Relaxed point defects in LiNb3O8 (P-421m)

Each is one defect in a periodic cell, named by the atoms that it adds and removes. Nearby atoms may have rearranged, and its site needn't be the most stable one. Unless it was free, the lattice is the bulk crystal's, which may come from another functional.

One O vacancy (Li8Nb24O63, charge +2), loosely relaxed in r2SCAN:
95
Lattice="9.4935 0 0 0 9.4935 0 0 0 12.2415" pbc="T T T"
O 1.024 8.104 0.648
Nb 2.427 0.013 0.672
Nb 7.204 0.086 0.653
O 3.851 1.385 0.748
O 8.579 1.457 0.75
O 5.732 3.394 0.652
Nb 7.128 4.805 0.667
Nb 2.614 4.988 0.69
O 3.899 6.271 0.702
O 8.509 6.222 0.751
O 5.769 8.14 0.754
O 6.213 0.927 2.304
O 1.456 0.955 2.309
Li 4.761 2.379 2.299
O 3.223 3.797 2.251
O 8.079 3.827 2.306
O 1.429 5.601 2.254
O 6.232 5.65 2.299
Li 0.009 7.129 2.299
Li 4.826 7.194 2.257
O 3.28 8.602 2.299
O 8.05 8.584 2.305
Li 9.34 2.211 2.359
Nb 2.356 0.036 3.679
Nb 2.285 4.657 3.684
Nb 7.164 4.723 3.677
Nb 7.062 9.432 3.657
O 8.489 1.363 3.894
O 0.925 3.295 3.941
O 5.713 3.351 3.927
O 3.728 6.095 3.917
O 0.982 8.083 3.929
O 5.683 8.051 3.9
O 3.77 1.394 3.975
O 8.521 6.137 3.974
Nb 9.397 2.275 5.227
Nb 4.69 7.065 5.191
Nb 4.785 2.384 5.262
Nb 0.009 7.157 5.263
O 1.403 0.922 5.379
O 6.185 0.934 5.372
O 3.292 3.795 5.359
O 8.044 3.773 5.379
O 1.424 5.661 5.36
O 6.158 5.681 5.377
O 3.31 8.527 5.376
O 8.056 8.554 5.371
O 0.932 3.302 6.844
O 3.8 1.424 6.877
O 8.551 1.428 6.871
O 5.676 3.319 6.866
O 3.799 6.168 6.864
O 8.548 6.17 6.877
O 0.949 8.045 6.865
O 5.665 8.036 6.858
Nb 2.418 0.015 6.979
Nb 2.375 4.749 6.969
Nb 7.128 4.795 6.976
Nb 7.025 9.401 6.988
O 1.394 0.961 8.296
O 6.147 0.984 8.288
O 3.334 3.766 8.285
O 8.081 3.768 8.296
O 1.397 5.706 8.288
O 6.115 5.701 8.31
O 3.328 8.487 8.31
O 8.107 8.52 8.286
Nb 0.052 2.432 8.369
Nb 4.636 7.012 8.55
Nb 4.787 2.411 8.586
Nb 0.039 7.162 8.585
O 8.517 1.396 9.849
O 3.851 1.48 9.947
O 0.847 3.22 9.93
Li 7.113 4.809 9.917
O 8.602 6.224 9.946
O 5.673 8.046 9.866
Li 2.434 9.488 9.919
Li 7.097 9.467 9.915
O 5.665 3.329 9.974
Li 2.296 4.67 10.012
O 3.839 6.213 10.013
O 0.958 8.037 9.974
Nb 9.314 2.196 11.319
O 6.179 0.992 11.545
O 6.195 5.768 11.536
Nb 4.948 7.328 11.524
O 8.113 8.549 11.546
O 3.394 8.57 11.538
Nb 4.725 2.383 11.616
O 3.214 3.701 11.639
O 1.326 5.583 11.64
Nb 0.006 7.099 11.615
O 1.428 1.178 11.705
O 8.294 3.8 11.703

One Nb vacancy (Li8Nb23O64, charge -5), loosely relaxed in r2SCAN:
95
Lattice="9.4935 0 0 0 9.4935 0 0 0 12.2415" pbc="T T T"
O 8.508 1.38 0.647
O 0.986 3.352 0.645
Nb 7.168 0.014 0.7
O 3.779 1.411 0.723
O 5.718 3.335 0.721
Nb 2.343 4.683 0.699
Nb 7.061 4.805 0.701
O 8.532 6.149 0.721
O 3.788 6.159 0.661
O 0.963 8.088 0.722
O 5.704 8.074 0.651
Nb 2.428 9.438 0.692
O 6.186 0.901 2.243
O 1.469 5.678 2.243
O 1.422 0.952 2.271
Li 4.748 2.374 2.296
O 3.305 3.846 2.256
O 8.075 3.791 2.27
O 6.263 5.604 2.331
Li 0 7.118 2.296
Li 4.748 7.118 2.31
O 3.236 8.631 2.326
O 8.017 8.558 2.256
Li 0.004 2.37 2.475
Nb 2.227 0.146 3.747
Nb 7.243 0.154 3.696
Nb 2.221 4.624 3.696
O 8.506 1.386 3.789
O 0.988 3.362 3.792
Nb 7.278 4.589 3.757
O 3.776 1.424 3.927
O 5.727 3.313 3.925
O 3.783 6.149 3.907
O 8.554 6.14 3.926
O 0.949 8.092 3.926
O 5.719 8.085 3.903
Nb 4.75 7.12 5.14
Nb 4.732 2.388 5.259
Nb 9.481 7.133 5.259
O 1.504 0.868 5.383
O 6.163 0.934 5.379
O 3.328 3.816 5.376
O 7.996 3.87 5.387
O 1.441 5.706 5.381
O 6.179 5.689 5.383
O 3.323 8.546 5.383
O 8.053 8.541 5.375
Nb 2.356 0.018 6.94
O 3.795 1.464 6.868
O 5.701 3.281 6.868
Nb 7.135 4.732 6.944
O 3.817 6.183 6.876
O 8.587 6.165 6.868
O 0.91 8.072 6.868
O 5.687 8.053 6.877
Nb 7.104 0.009 6.991
Nb 2.382 4.78 6.995
O 8.474 1.348 7.069
O 1.031 3.398 7.061
O 6.065 0.929 8.312
O 1.423 0.952 8.335
O 3.423 3.824 8.309
O 8.076 3.792 8.335
O 6.149 5.719 8.285
O 1.445 5.802 8.314
O 8.043 8.444 8.307
O 3.348 8.52 8.282
Nb 0.015 2.387 8.369
Nb 4.758 7.134 8.525
Nb 4.74 2.381 8.594
Nb 9.483 7.13 8.594
O 8.589 1.465 9.93
O 0.908 3.277 9.933
O 3.835 6.205 9.917
O 5.669 8.04 9.922
Li 2.342 0.031 9.959
O 3.796 1.483 9.954
O 5.7 3.262 9.952
Li 2.379 4.745 10.005
Li 7.154 4.713 9.963
O 8.605 6.167 9.952
O 0.891 8.071 9.953
Li 7.125 9.492 10.005
Nb 9.476 2.364 11.445
O 6.121 0.948 11.526
O 3.385 3.79 11.525
O 1.427 5.746 11.526
O 6.168 5.698 11.5
O 3.328 8.539 11.499
O 8.079 8.483 11.524
O 1.402 0.971 11.618
Nb 4.759 2.36 11.625
O 8.094 3.773 11.618
Nb 0.013 7.107 11.624
Nb 4.737 7.107 11.582

One interstitial O atom (Li8Nb24O65, charge -2), loosely relaxed in r2SCAN:
97
Lattice="9.4935 0 0 0 9.4935 0 0 0 12.2415" pbc="T T T"
O 0.971 3.302 0.603
Nb 2.392 4.541 0.608
Nb 7.241 4.823 0.636
O 8.537 6.254 0.65
Nb 2.599 -0.001 0.731
O 3.883 1.411 0.658
O 8.522 1.362 0.733
O 5.759 3.359 0.748
O 5.699 8.041 0.696
O 1.01 8.123 0.742
Nb 7.188 9.29 0.723
O 3.784 6.108 0.763
O 1.519 1.039 2.14
O 8.238 3.907 2.14
Li 0.085 2.444 2.191
O 6.265 0.908 2.296
Li 4.725 2.352 2.269
O 3.25 3.808 2.306
O 1.431 5.645 2.267
Li 4.835 7.035 2.306
Li 9.459 7.069 2.282
O 8.047 8.58 2.333
O 6.288 5.49 2.366
O 3.156 8.638 2.385
Nb 1.963 0.104 3.723
Nb 7.332 0.329 3.729
Nb 7.213 4.393 3.672
Nb 2.353 4.851 3.651
O 3.669 1.354 3.885
O 7.819 2.307 3.944
O 0.975 3.351 3.921
O 8.497 6.039 3.907
O 3.795 6.159 3.935
O 5.797 8.182 3.907
O 9.381 0.707 3.969
O 5.554 3.356 3.973
O 1.001 7.916 3.956
Nb 4.571 2.263 5.21
Nb 9.458 2.359 5.17
Nb 9.317 7.03 5.233
Nb 4.839 7.261 5.155
O 6.15 0.9 5.357
O 3.258 3.763 5.393
O 1.41 5.636 5.377
O 6.179 5.688 5.372
O 8.016 8.51 5.359
O 3.303 8.557 5.37
O 1.617 1.054 5.502
O 8.162 3.986 5.508
O 8.531 1.411 6.783
O 0.903 3.28 6.815
O 5.68 8.059 6.85
O 3.87 1.39 6.897
O 5.652 3.296 6.869
Nb 2.45 4.848 6.935
O 3.805 6.175 6.879
O 8.538 6.224 6.889
O 0.934 8.028 6.854
Nb 7.137 0.046 7.027
Nb 6.955 4.685 6.951
Nb 2.303 9.358 7.005
O 1.409 0.983 8.275
O 6.136 0.959 8.313
O 3.287 3.728 8.293
O 8.091 3.792 8.278
O 1.356 5.665 8.288
O 6.186 5.774 8.325
O 3.393 8.54 8.339
O 8.08 8.502 8.3
Nb 0.109 2.534 8.494
Nb 4.601 2.295 8.57
Nb 9.394 6.992 8.575
Nb 4.845 7.203 8.595
O 8.624 1.47 9.87
O 5.68 3.239 9.894
O 0.944 3.306 9.942
Li 2.406 4.74 9.943
O 3.862 6.207 9.914
O 0.914 8.001 9.897
O 3.832 1.418 9.991
Li 7.167 4.675 9.964
O 8.575 6.157 9.986
O 5.701 8.057 9.981
Li 2.364 9.479 10.003
Li 7.177 9.49 10.001
Nb 9.443 2.146 11.537
O 3.422 3.76 11.507
O 1.481 5.717 11.547
O 6.148 5.689 11.501
O 3.347 8.469 11.514
O 8.149 8.533 11.518
O 1.423 0.917 11.569
O 6.24 0.939 11.571
Nb 5.013 2.387 11.589
O 8.101 3.736 11.567
Nb 4.678 6.981 11.625
Nb 0.211 7.186 11.605

One interstitial O atom (Li8Nb24O65, charge -1, atomic moments summing to 0.9 μB), loosely relaxed in r2SCAN:
97
Lattice="9.4935 0 0 0 9.4935 0 0 0 12.2415" pbc="T T T"
O 0.968 3.304 0.601
Nb 2.396 4.548 0.614
Nb 7.257 4.821 0.599
Nb 2.6 0.008 0.694
O 3.88 1.42 0.659
O 8.522 1.365 0.741
O 8.554 6.243 0.656
O 5.695 8.042 0.689
O 1.019 8.127 0.748
Nb 7.173 9.288 0.695
O 5.769 3.368 0.752
O 3.784 6.109 0.767
O 1.52 1.041 2.145
O 8.223 3.896 2.144
Li 0.101 2.458 2.169
O 6.235 0.897 2.298
Li 4.736 2.367 2.271
O 3.253 3.805 2.312
O 1.434 5.646 2.272
Li 4.821 7.038 2.294
Li 9.476 7.089 2.281
O 8.017 8.559 2.33
O 6.286 5.536 2.356
O 3.186 8.645 2.375
Nb 7.214 4.476 3.632
Nb 2.042 0.108 3.685
Nb 7.221 0.216 3.722
Nb 2.348 4.841 3.657
O 3.695 1.367 3.898
O 0.966 3.339 3.938
O 8.515 6.061 3.909
O 3.793 6.152 3.934
O 5.779 8.164 3.911
O 9.277 0.753 3.958
O 7.847 2.218 3.962
O 5.645 3.324 3.976
O 0.969 8 3.959
Nb 4.585 2.285 5.233
Nb 9.468 2.376 5.227
Nb 4.806 7.241 5.176
Nb 9.337 7.038 5.254
O 6.141 0.882 5.378
O 3.282 3.772 5.383
O 1.42 5.652 5.372
O 6.178 5.695 5.379
O 8.012 8.496 5.383
O 3.311 8.552 5.375
O 1.575 1.014 5.467
O 8.135 3.959 5.475
O 8.532 1.409 6.806
O 0.914 3.286 6.818
O 3.853 1.399 6.884
O 5.659 3.29 6.87
Nb 6.951 4.693 6.945
O 3.806 6.175 6.873
O 8.551 6.205 6.884
O 0.934 8.029 6.861
O 5.678 8.049 6.858
Nb 7.134 0.043 7.027
Nb 2.446 4.851 6.953
Nb 2.301 9.362 7.01
O 1.411 0.991 8.267
O 6.123 0.95 8.315
O 3.295 3.731 8.288
O 8.099 3.793 8.269
O 1.362 5.671 8.293
O 6.188 5.764 8.328
O 3.391 8.539 8.337
O 8.071 8.488 8.305
Nb 0.094 2.53 8.518
Nb 4.604 2.286 8.577
Nb 9.389 6.999 8.584
Nb 4.855 7.213 8.594
O 8.624 1.462 9.877
O 5.678 3.239 9.894
Li 2.409 4.734 9.945
Li 7.165 4.682 9.938
O 3.868 6.209 9.914
O 0.915 8.001 9.899
O 3.828 1.421 9.998
O 0.944 3.304 9.952
O 8.582 6.156 9.996
O 5.705 8.057 9.986
Li 2.363 9.486 9.99
Li 7.173 9.487 9.997
Nb 9.445 2.146 11.549
O 8.102 3.736 11.543
O 3.427 3.764 11.513
O 1.49 5.718 11.549
O 6.155 5.69 11.497
O 3.353 8.472 11.504
O 8.154 8.528 11.52
O 1.429 0.913 11.562
O 6.239 0.944 11.57
Nb 5.009 2.402 11.593
Nb 4.671 6.971 11.617
Nb 0.223 7.182 11.61

One interstitial Li atom (Li9Nb24O64, charge +1), loosely relaxed in r2SCAN:
97
Lattice="9.4935 0 0 0 9.4935 0 0 0 12.2415" pbc="T T T"
Nb 6.832 0.056 0.614
O 3.884 1.397 0.649
Nb 7.325 4.699 0.645
Nb 2.17 4.794 0.645
O 5.607 8.098 0.65
Nb 2.662 9.436 0.616
O 0.91 3.345 0.653
O 5.745 3.373 0.729
O 3.749 6.122 0.73
O 8.583 6.151 0.652
O 8.539 1.306 0.762
O 0.953 8.189 0.762
Li 9.492 0.001 1.786
O 3.293 3.796 2.249
O 6.199 5.7 2.249
O 6.198 0.9 2.319
O 1.492 0.971 2.274
Li 4.779 2.403 2.274
Li 0.051 2.573 2.289
O 8.033 3.875 2.334
O 1.46 5.62 2.335
Li 9.439 6.924 2.289
Li 4.713 7.091 2.273
O 8.002 8.524 2.274
O 3.295 8.593 2.32
Nb 2.307 0.071 3.687
Nb 2.509 4.661 3.669
Nb 6.981 4.834 3.669
Nb 7.183 9.423 3.686
O 8.578 1.34 3.918
O 3.766 1.411 3.931
O 0.999 3.339 3.935
O 5.671 3.38 3.946
O 3.823 6.113 3.946
O 8.495 6.155 3.934
O 5.727 8.083 3.931
O 0.914 8.154 3.919
Nb 9.44 2.469 5.237
Nb 0.05 7.025 5.238
Nb 4.791 2.282 5.264
Nb 4.699 7.213 5.265
O 1.456 0.95 5.374
O 6.192 0.941 5.36
O 3.298 3.795 5.378
O 8.048 3.798 5.357
O 1.445 5.697 5.356
O 6.196 5.7 5.378
O 8.037 8.545 5.373
O 3.3 8.554 5.359
O 0.939 3.306 6.848
O 8.555 6.188 6.848
O 3.807 1.437 6.853
O 8.574 1.423 6.863
O 5.675 3.324 6.862
O 3.818 6.17 6.861
O 0.919 8.073 6.864
O 5.687 8.057 6.852
Nb 2.241 0 6.992
Nb 7.251 0.003 6.991
Nb 2.482 4.747 6.992
Nb 7.009 4.747 6.992
O 6.142 0.936 8.277
O 1.416 1.02 8.32
O 3.332 3.73 8.304
O 8.106 3.812 8.285
O 1.388 5.685 8.283
O 6.162 5.766 8.304
O 8.077 8.475 8.318
O 3.351 8.559 8.276
Nb 4.687 2.224 8.563
Nb 0.07 2.525 8.571
Nb 9.424 6.973 8.571
Nb 4.807 7.272 8.561
O 8.642 1.452 9.907
O 5.617 3.3 9.892
O 3.877 6.194 9.892
O 0.852 8.045 9.908
Li 7.133 0.022 9.953
O 3.817 1.44 9.979
O 0.936 3.314 9.99
Li 7.126 4.707 9.957
Li 2.368 4.788 9.956
O 8.558 6.181 9.989
O 5.676 8.056 9.98
Li 2.362 9.475 9.953
O 6.169 1.054 11.455
O 8.089 3.681 11.522
O 3.305 3.836 11.549
O 6.189 5.66 11.548
O 1.406 5.814 11.523
O 3.324 8.44 11.455
O 1.459 0.93 11.591
Nb 9.484 2.155 11.589
Nb 4.765 2.618 11.571
Nb 4.728 6.876 11.571
Nb 0.012 7.339 11.588
O 8.034 8.565 11.59

One interstitial Nb atom (Li8Nb25O64, charge +5), loosely relaxed in r2SCAN:
97
Lattice="9.4935 0 0 0 9.4935 0 0 0 12.2415" pbc="T T T"
Nb 2.183 0.043 0.624
O 0.934 3.355 0.644
Nb 2.379 4.748 0.603
O 8.465 6.204 0.638
Nb 7.214 9.311 0.604
O 3.799 1.432 0.712
Nb 7.032 4.966 0.68
O 3.684 6.193 0.731
O 5.728 8.028 0.67
O 0.932 8.062 0.714
O 8.452 1.394 0.78
O 5.702 3.227 0.966
Li 7.458 2.197 2.213
O 1.535 0.934 2.316
O 6.085 0.891 2.343
Nb 4.527 2.241 2.258
Li 0.356 2.485 2.309
O 3.24 3.748 2.338
O 8.074 3.908 2.308
O 1.399 5.584 2.259
O 6.148 5.636 2.336
Li 4.676 7.071 2.306
Li 9.464 7.102 2.261
O 3.314 8.575 2.273
O 7.963 8.559 2.3
Nb 2.167 4.785 3.745
Nb 7.196 4.771 3.722
Nb 2.409 9.333 3.677
O 8.395 1.432 3.827
O 5.676 3.233 3.778
Nb 6.989 9.316 3.765
O 3.794 1.425 3.899
O 3.669 6.139 3.914
O 8.489 6.181 3.949
O 0.954 8.026 3.866
O 0.911 3.341 4.007
O 5.649 8.017 3.957
Nb 9.388 2.174 5.235
O 1.366 0.889 5.33
Nb 4.641 6.929 5.311
Nb 9.465 7.198 5.265
O 8.05 8.583 5.342
O 6.143 0.93 5.355
Nb 4.777 2.529 5.372
O 3.321 3.817 5.353
O 7.95 3.769 5.356
O 6.079 5.59 5.354
O 1.386 5.684 5.367
O 3.291 8.566 5.354
O 3.775 1.443 6.8
O 0.871 3.304 6.833
O 8.514 6.183 6.829
O 0.915 8.038 6.849
O 5.662 8.027 6.836
O 8.488 1.426 6.861
O 5.65 3.274 6.909
O 3.719 6.177 6.872
Nb 2.198 4.676 7.018
Nb 7.175 4.736 7.013
Nb 2.342 9.436 6.98
Nb 6.949 9.489 7.006
O 6.026 0.929 8.335
O 1.414 0.993 8.277
O 3.267 3.738 8.313
O 8.073 3.76 8.312
O 1.312 5.712 8.29
O 6.096 5.689 8.265
O 8.057 8.531 8.259
O 3.363 8.561 8.283
Nb 4.53 2.266 8.52
Nb 9.448 2.305 8.61
Nb 4.715 7.069 8.599
Nb 9.378 7.126 8.557
O 5.658 3.255 9.809
Li 2.319 4.72 9.926
O 3.737 6.222 9.946
O 0.895 8.009 9.913
Li 7.078 9.46 9.934
Li 2.323 0.017 9.964
O 8.511 1.427 9.958
O 0.81 3.288 9.973
Li 7.044 4.774 9.956
O 8.523 6.205 9.952
O 5.636 7.985 9.963
O 3.83 1.503 10.084
Nb 5.006 2.483 11.427
O 8.12 8.525 11.447
O 1.306 0.984 11.541
O 5.951 5.592 11.542
O 1.393 5.667 11.472
Nb 0.086 7.086 11.507
O 3.293 8.597 11.547
O 6.153 0.979 11.631
Nb 9.325 2.454 11.625
O 7.857 3.708 11.617
Nb 4.607 7.197 11.599
O 3.465 3.758 11.666

O in place of one Li atom (Li7Nb24O65, charge +1), loosely relaxed in r2SCAN:
96
Lattice="9.4935 0 0 0 9.4935 0 0 0 12.2415" pbc="T T T"
Nb 6.934 4.736 0.465
Nb 6.946 0.053 0.609
O 8.47 1.319 0.646
O 3.748 1.35 0.723
O 5.702 3.276 0.663
O 0.933 3.388 0.707
Nb 2.228 4.821 0.652
O 8.537 6.003 0.716
O 3.803 6.123 0.725
O 0.923 8.042 0.688
O 5.689 8.025 0.688
Nb 2.204 9.459 0.678
O 1.4 0.945 2.246
O 3.378 3.806 2.22
O 6.314 5.55 2.223
O 8.038 8.48 2.236
O 6.208 0.847 2.316
Li 4.809 2.351 2.275
Li 0.007 7.035 2.292
Li 4.678 7.155 2.293
O 3.243 8.608 2.323
O 1.533 5.627 2.359
O 7.872 3.474 2.543
O 8.842 2.664 2.939
Nb 2.321 0.116 3.636
Nb 7.135 9.25 3.625
Nb 2.629 4.676 3.651
Nb 6.997 4.961 3.857
O 3.916 6.121 3.938
O 8.528 6.148 3.934
O 5.754 7.951 3.91
O 0.963 8.128 3.92
O 8.457 1.373 3.953
O 3.729 1.465 3.97
O 5.687 3.401 3.952
O 1.317 3.298 4.141
Nb 0.034 2.532 5.238
O 6.168 0.895 5.344
Nb 4.872 2.324 5.259
O 8.083 3.853 5.326
Nb 0.175 7.074 5.262
O 3.291 8.597 5.341
O 8.098 8.597 5.326
O 1.377 0.917 5.388
O 3.437 3.881 5.446
O 1.506 5.713 5.351
O 6.166 5.683 5.43
Nb 4.621 7.238 5.356
O 8.571 1.478 6.843
O 8.561 6.184 6.833
O 5.728 8.05 6.834
O 3.78 1.475 6.861
O 0.95 3.326 6.864
O 5.743 3.303 6.879
O 3.822 6.208 6.861
O 0.946 8.069 6.853
Nb 7.263 0.024 6.954
Nb 2.359 0.149 6.995
Nb 2.462 4.681 7.01
Nb 7.159 4.827 7.069
O 3.344 8.552 8.245
O 6.167 0.94 8.257
O 1.379 0.98 8.349
O 3.397 3.78 8.337
O 8.099 3.793 8.333
O 1.445 5.74 8.27
O 6.151 5.75 8.332
O 8.132 8.515 8.281
Nb 4.89 2.393 8.587
Nb 0.13 7.163 8.583
Nb 4.777 7.239 8.59
Nb 9.489 2.406 8.663
Li 7.128 0.008 9.941
O 3.831 1.48 9.915
Li 7.155 4.746 9.916
O 8.606 6.204 9.915
O 3.832 6.253 9.913
Li 2.36 0.04 9.972
O 8.559 1.457 9.963
O 0.921 3.322 9.964
O 5.701 3.292 9.962
Li 2.388 4.781 9.968
O 0.92 8.065 9.976
O 5.657 8.097 9.967
O 6.131 5.721 11.405
O 1.407 1.003 11.525
O 6.083 0.962 11.487
O 8.071 3.769 11.506
O 1.424 5.786 11.512
O 8.02 8.488 11.546
O 3.292 8.551 11.531
Nb 4.53 2.345 11.602
O 3.308 3.817 11.551
Nb 9.299 7.07 11.601
Nb 4.584 7.157 11.608
Nb 9.441 2.355 11.698

O in place of one Li atom (Li7Nb24O65, charge +3), loosely relaxed in r2SCAN:
96
Lattice="9.4935 0 0 0 9.4935 0 0 0 12.2415" pbc="T T T"
Nb 6.939 4.809 0.457
O 0.975 3.485 0.63
Nb 7.28 9.319 0.646
Nb 2.213 0.039 0.659
O 3.753 1.374 0.701
O 8.472 1.414 0.715
O 5.737 3.291 0.672
Nb 2.639 4.644 0.653
O 3.873 6.141 0.667
O 8.522 6.062 0.715
O 5.758 8.023 0.726
O 0.947 8.066 0.669
O 1.439 0.944 2.261
O 6.146 0.873 2.261
Li 4.769 2.376 2.276
O 3.244 3.803 2.337
O 6.341 5.48 2.265
O 1.507 5.728 2.263
Li 9.478 7.102 2.292
Li 4.744 7.181 2.263
O 3.264 8.593 2.284
O 8.04 8.582 2.33
O 8.374 3.815 2.407
O 9.45 3.109 2.542
Nb 2.394 0.068 3.619
Nb 6.978 0.043 3.657
O 0.668 3.444 3.677
Nb 2.402 4.98 3.674
O 3.866 6.174 3.844
O 5.812 3.301 3.905
Nb 7.06 4.935 3.918
O 8.552 6.151 3.936
O 5.739 8.021 3.944
O 1.001 8.115 3.944
O 3.814 1.374 3.95
O 8.441 1.369 4.002
Nb 4.758 2.469 5.234
O 3.256 3.769 5.289
O 1.423 5.641 5.307
Nb 4.638 7.228 5.3
Nb 9.483 7.274 5.276
O 6.153 0.898 5.39
O 1.416 0.994 5.354
Nb 9.347 2.178 5.395
O 8.049 3.805 5.362
O 6.157 5.693 5.393
O 8.046 8.541 5.392
O 3.283 8.568 5.353
O 3.807 1.424 6.846
O 5.695 3.303 6.835
O 3.802 6.144 6.8
O 0.95 8.064 6.838
O 8.513 1.401 6.887
O 0.897 3.301 6.855
O 8.553 6.158 6.861
O 5.657 8.004 6.858
Nb 2.431 0.083 7.024
Nb 2.272 4.687 6.957
Nb 6.986 9.426 7.019
Nb 7.218 4.761 7.055
O 1.418 5.747 8.246
O 1.385 0.962 8.321
O 6.134 0.973 8.302
O 8.095 3.736 8.34
O 3.347 3.788 8.259
O 6.106 5.665 8.298
O 3.321 8.47 8.255
O 8.101 8.528 8.286
Nb 4.789 2.47 8.585
Nb 4.624 6.96 8.574
Nb 0.053 7.2 8.587
Nb 0.029 2.371 8.677
O 3.87 1.449 9.912
Li 7.15 4.742 9.907
O 8.642 6.177 9.916
O 5.591 7.994 9.874
Li 2.366 0.038 9.971
O 8.569 1.459 9.994
O 0.929 3.314 9.966
O 5.711 3.276 9.959
Li 2.4 4.677 9.972
O 3.762 6.171 9.994
O 0.96 8.022 9.974
Li 7.145 9.437 9.961
O 6.131 5.746 11.378
O 6.185 0.839 11.544
O 1.377 1.014 11.516
O 3.412 3.711 11.498
O 8.065 3.801 11.5
O 8.132 8.433 11.509
O 3.319 8.585 11.524
Nb 4.807 2.152 11.602
O 1.494 5.651 11.553
Nb 0.08 6.9 11.604
Nb 4.7 7.313 11.564
Nb 9.417 2.398 11.688

O in place of one Li atom (Li7Nb24O65, charge -1), loosely relaxed in r2SCAN:
96
Lattice="9.4935 0 0 0 9.4935 0 0 0 12.2415" pbc="T T T"
Nb 6.937 0.051 0.633
O 1.026 3.308 0.631
Nb 2.194 4.811 0.648
O 8.477 6.233 0.625
O 8.508 1.294 0.678
O 3.779 1.405 0.687
O 5.638 3.405 0.663
Nb 7.268 4.637 0.681
O 3.795 6.101 0.733
O 5.719 8.024 0.68
O 0.984 8.099 0.735
Nb 2.546 9.382 0.653
O 1.467 0.895 2.23
O 6.206 0.877 2.327
Li 4.732 2.36 2.276
O 7.546 3.286 2.319
O 3.322 3.814 2.258
O 1.483 5.645 2.338
O 6.223 5.636 2.308
Li 0.012 7.143 2.296
Li 4.753 7.107 2.296
O 8.058 8.548 2.262
O 3.298 8.57 2.337
O 8.581 4.323 2.351
Nb 2.244 0.076 3.648
Nb 2.529 4.677 3.672
Nb 7.041 4.798 3.728
Nb 7.26 9.421 3.664
O 3.734 1.411 3.921
O 5.768 8.067 3.938
O 8.559 1.319 4.047
O 1.083 3.337 3.991
O 5.624 3.388 4.022
O 3.837 6.119 3.97
O 8.462 6.248 3.98
O 0.939 8.127 3.97
Nb 0.025 2.463 5.23
Nb 4.77 2.245 5.258
O 8.086 3.808 5.349
Nb 0.051 7.012 5.28
Nb 4.726 7.246 5.271
O 1.462 0.937 5.397
O 6.167 0.906 5.385
O 3.31 3.799 5.406
O 1.452 5.682 5.374
O 6.214 5.663 5.365
O 8.046 8.545 5.407
O 3.328 8.562 5.382
O 3.793 1.439 6.879
O 8.571 1.434 6.897
O 0.952 3.297 6.878
O 5.705 3.296 6.882
O 3.83 6.167 6.872
O 8.56 6.174 6.868
O 5.706 8.023 6.869
O 0.938 8.073 6.887
Nb 7.273 0.017 6.989
Nb 2.495 4.737 7.002
Nb 7.037 4.719 7.003
Nb 2.278 9.488 7.011
O 6.132 0.91 8.291
O 1.412 0.995 8.333
O 3.368 3.742 8.32
O 8.116 3.808 8.304
O 1.402 5.684 8.291
O 6.163 5.734 8.309
O 3.369 8.542 8.298
O 8.09 8.473 8.32
Nb 4.733 2.25 8.584
Nb 0.068 2.489 8.617
Nb 9.458 6.995 8.596
Nb 4.816 7.236 8.582
O 8.618 1.478 9.939
O 5.649 3.255 9.926
O 3.892 6.195 9.916
O 0.883 8.022 9.906
Li 7.135 0.051 9.966
O 3.789 1.43 9.952
O 0.964 3.315 9.989
Li 7.141 4.689 9.989
Li 2.368 4.792 9.976
O 8.559 6.158 9.979
O 5.712 8.037 9.98
Li 2.378 9.426 9.974
O 1.462 0.864 11.518
O 6.094 1.002 11.525
O 3.297 3.851 11.5
O 6.215 5.619 11.549
O 1.39 5.787 11.527
O 3.391 8.436 11.524
O 8.048 8.596 11.497
Nb 4.652 2.526 11.591
O 8.143 3.699 11.6
Nb 4.792 6.904 11.607
Nb 9.433 7.291 11.618
Nb 0.064 2.154 11.67
